Relaxed point defects in Nb6V7 (R-3m)

Each is one defect in a periodic cell, named by the atoms that it adds and removes. Nearby atoms may have rearranged, and its site needn't be the most stable one. Unless it was free, the lattice is the bulk crystal's, which may come from another functional.

One Nb vacancy (Nb23V28), relaxed in r2SCAN:
51
Lattice="10.0964 0 0 -15.1446 8.7437 0 -25.241 14.5729 9.2594" pbc="T T T"
Nb -5.049 2.915 0.465
Nb 0 2.921 0.478
Nb -12.615 7.284 0.478
Nb -7.578 7.284 0.478
V -8.815 5.09 2.017
V -1.282 5.09 2.017
V -5.049 7.244 2.034
V -10.097 7.31 2.017
V -16.444 9.494 2.034
V -13.845 9.494 2.034
V -6.268 5.042 2.123
V -3.829 5.042 2.123
V -11.329 9.539 2.123
V -8.865 9.539 2.123
V -17.741 11.652 2.123
V -12.549 11.652 2.123
Nb -12.617 7.284 3.336
Nb -7.577 7.284 3.336
Nb -15.145 11.664 3.336
Nb -15.145 8.744 4.629
Nb -17.601 10.162 4.643
Nb -12.689 10.162 4.643
Nb -25.241 14.573 4.573
Nb -20.193 14.652 4.643
Nb -10.097 8.662 4.683
Nb -22.788 13.157 4.683
Nb -17.598 13.157 4.683
Nb -20.193 11.659 5.329
Nb -15.145 11.652 5.881
Nb -27.771 16.034 5.881
Nb -22.712 16.034 5.881
V -17.723 11.672 7.129
V -12.567 11.672 7.129
V -21.439 13.792 7.129
V -18.947 13.792 7.129
V -26.465 18.257 7.129
V -24.017 18.257 7.129
V -23.966 13.837 7.186
V -16.42 13.837 7.186
V -25.241 16.046 7.186
V -20.193 16.013 7.204
V -31.566 18.225 7.204
V -29.013 18.225 7.204
Nb -35.338 20.402 8.669
Nb -27.773 16.035 8.756
Nb -22.71 16.035 8.756
Nb -30.29 20.394 8.756
V -25.241 14.573 9.249
V -20.193 14.57 9.252
V -32.816 18.947 9.252
V -27.763 18.947 9.252

One V vacancy (Nb24V27, net moment 0.7 μB), relaxed in r2SCAN:
51
Lattice="10.0964 0 0 -15.1446 8.7437 0 -25.241 14.5729 9.2594" pbc="T T T"
V -2.514 4.366 0.017
V 2.512 4.376 0.007
V -15.154 8.752 0.007
V -10.24 8.827 0.124
Nb 0.03 2.897 0.504
Nb -5.029 2.992 0.455
Nb -2.581 7.231 0.455
Nb -7.625 7.317 0.518
V -13.704 9.438 2.023
V -12.502 11.521 2.023
V -6.325 5.087 2.073
V -3.799 5.108 2.074
V -1.229 5.106 2.061
V 1.27 5.09 2.069
V -10.148 7.329 2.083
V -5.044 7.306 2.073
V -16.394 9.471 2.069
V -8.896 9.496 2.083
V -17.657 11.626 2.061
Nb -2.524 7.26 3.345
Nb -15.07 11.615 3.341
Nb -20.17 11.672 3.345
Nb -7.601 7.303 3.363
Nb -15.117 8.758 4.639
Nb -7.57 10.187 4.604
Nb -17.66 13.11 4.633
Nb -12.619 13.085 4.639
Nb -25.228 14.578 4.604
Nb -20.201 14.577 4.621
Nb -12.587 10.182 4.713
Nb -10.098 8.745 4.771
Nb -20.181 11.69 5.88
Nb -15.137 11.654 5.866
Nb -22.714 16.028 5.874
Nb -17.69 16.004 5.88
V -17.67 11.685 7.194
V -12.623 11.669 7.203
V -21.453 13.839 7.222
V -16.43 13.832 7.194
V -13.898 13.833 7.17
V -18.942 13.851 7.21
V -25.26 16.028 7.2
V -20.187 16.032 7.222
V -31.549 18.235 7.17
V -29.037 18.213 7.203
V -26.489 18.208 7.236
V -23.987 18.234 7.2
Nb -22.741 16.044 8.67
Nb -17.687 16.028 8.782
Nb -35.345 20.419 8.782
Nb -30.31 20.414 8.767
